Relaxed crystal structures

Rb2LiAsO4 (Cmc21), relaxed in PBE:
{"group": "Cmc2_1", "cell": {"a": 5.886, "b": 12.022, "c": 7.987}, "sites": [["Rb", "4a", 0, 0.0615, 0], ["Rb", "4a", 0, 0.397, 0.1469], ["Li", "4a", 0, 0.2041, 0.4193], ["As", "4a", 0, 0.3099, 0.7055], ["O", "4a", 0, 0.1678, 0.6736], ["O", "4a", 0, 0.3652, 0.5062], ["O", "8b", 0.237, 0.3542, 0.8105]]}

LiSr2AlO4 (Cmc21), relaxed in PBE:
{"group": "Cmc2_1", "cell": {"a": 5.656, "b": 11.182, "c": 7.051}, "sites": [["Sr", "4a", 0, 0.056, 0], ["Sr", "4a", 0, 0.4178, 0.1425], ["Li", "4a", 0, 0.1941, 0.4174], ["Al", "4a", 0, 0.318, 0.7085], ["O", "4a", 0, 0.1586, 0.6974], ["O", "4a", 0, 0.3679, 0.4697], ["O", "8b", 0.2445, 0.3935, 0.8143]]}

BaSi2O5 (Cmc21), relaxed in PBE:
{"group": "Cmc2_1", "cell": {"a": 5.154, "b": 13.416, "c": 8.442}, "sites": [["Ba", "4a", 0, 0.9205, 0.696], ["Si", "4a", 0, 0.2751, 0.8944], ["Si", "4a", 0, 0.8206, 0.0787], ["O", "4a", 0, 0.1758, 0.7745], ["O", "4a", 0, 0.3749, 0.7932], ["O", "4a", 0, 0.9314, 0.0094], ["O", "8b", 0.2471, 0.2549, 1.0163]]}

LiBaLaBeO4 (Cmc21), relaxed in PBE:
{"group": "Cmc2_1", "cell": {"a": 5.466, "b": 10.812, "c": 7.062}, "sites": [["La", "4a", 0, 0.0632, 0], ["Ba", "4a", 0, 0.3958, 0.1411], ["Li", "4a", 0, 0.2001, 0.4354], ["Be", "4a", 0, 0.3322, 0.7107], ["O", "4a", 0, 0.1687, 0.7173], ["O", "4a", 0, 0.3713, 0.4907], ["O", "8b", 0.2533, 0.3966, 0.8048]]}

BaSi2O5 (Cmc21), relaxed in PBE:
{"group": "Cmc2_1", "cell": {"a": 5.14, "b": 8.111, "c": 12.408}, "sites": [["Ba", "4a", 0, 0.1581, 0.255], ["Si", "4a", 0, 0.7854, 0.0462], ["Si", "4a", 0, 0.4528, 0.9481], ["O", "4a", 0, 0.5821, 0.0509], ["O", "4a", 0, 0.8574, 0.1649], ["O", "4a", 0, 0.5233, 0.8284], ["O", "8b", 0.2458, 0.8323, -0.0339]]}

LiBaSrAlO4 (Cmc21), relaxed in PBE:
{"group": "Cmc2_1", "cell": {"a": 5.708, "b": 11.151, "c": 7.341}, "sites": [["Sr", "4a", 0, 0.0548, 0], ["Ba", "4a", 0, 0.4051, 0.1463], ["Li", "4a", 0, 0.1951, 0.421], ["Al", "4a", 0, 0.3171, 0.7103], ["O", "4a", 0, 0.156, 0.6986], ["O", "4a", 0, 0.3676, 0.4812], ["O", "8b", 0.2487, 0.3875, 0.8109]]}

LiBaSrAlO4 (Cmc21), relaxed in PBE:
{"group": "Cmc2_1", "cell": {"a": 5.788, "b": 11.393, "c": 7.189}, "sites": [["Ba", "4a", 0, 0.0627, 0], ["Sr", "4a", 0, 0.4171, 0.136], ["Li", "4a", 0, 0.1954, 0.4174], ["Al", "4a", 0, 0.3186, 0.7045], ["O", "4a", 0, 0.1625, 0.6856], ["O", "4a", 0, 0.3724, 0.4701], ["O", "8b", 0.2394, 0.3863, 0.8173]]}

BaSi2O5 (Cmc21), relaxed in PBE:
{"group": "Cmc2_1", "cell": {"a": 5.049, "b": 8.356, "c": 12.509}, "sites": [["Ba", "4a", 0, 0.1932, 0.266], ["Si", "4a", 0, 0.4431, 0.0487], ["Si", "4a", 0, 0.1116, 0.9524], ["O", "4a", 0, 0.2426, 0.0515], ["O", "4a", 0, 0.5013, 0.1697], ["O", "4a", 0, 0.1816, 0.834], ["O", "8b", 0.2496, 0.4907, 0.971]]}

LiBa2AlO4 (Cmc21), relaxed in PBE:
{"group": "Cmc2_1", "cell": {"a": 5.814, "b": 11.336, "c": 7.479}, "sites": [["Ba", "4a", 0, 0.0624, 0], ["Ba", "4a", 0, 0.4054, 0.1391], ["Li", "4a", 0, 0.196, 0.4177], ["Al", "4a", 0, 0.3158, 0.7025], ["O", "4a", 0, 0.1578, 0.6822], ["O", "4a", 0, 0.3706, 0.478], ["O", "8b", 0.2439, 0.3794, 0.8088]]}

LiBa2ScO4 (Cmc21), relaxed in PBE:
{"group": "Cmc2_1", "cell": {"a": 6.007, "b": 12.103, "c": 7.52}, "sites": [["Ba", "4a", 0, 0.0558, 0], ["Ba", "4a", 0, 0.42, 0.1453], ["Li", "4a", 0, 0.1839, 0.4147], ["Sc", "4a", 0, 0.3101, 0.7084], ["O", "4a", 0, 0.1443, 0.6829], ["O", "4a", 0, 0.3575, 0.4605], ["O", "8b", 0.2493, 0.3948, 0.8145]]}
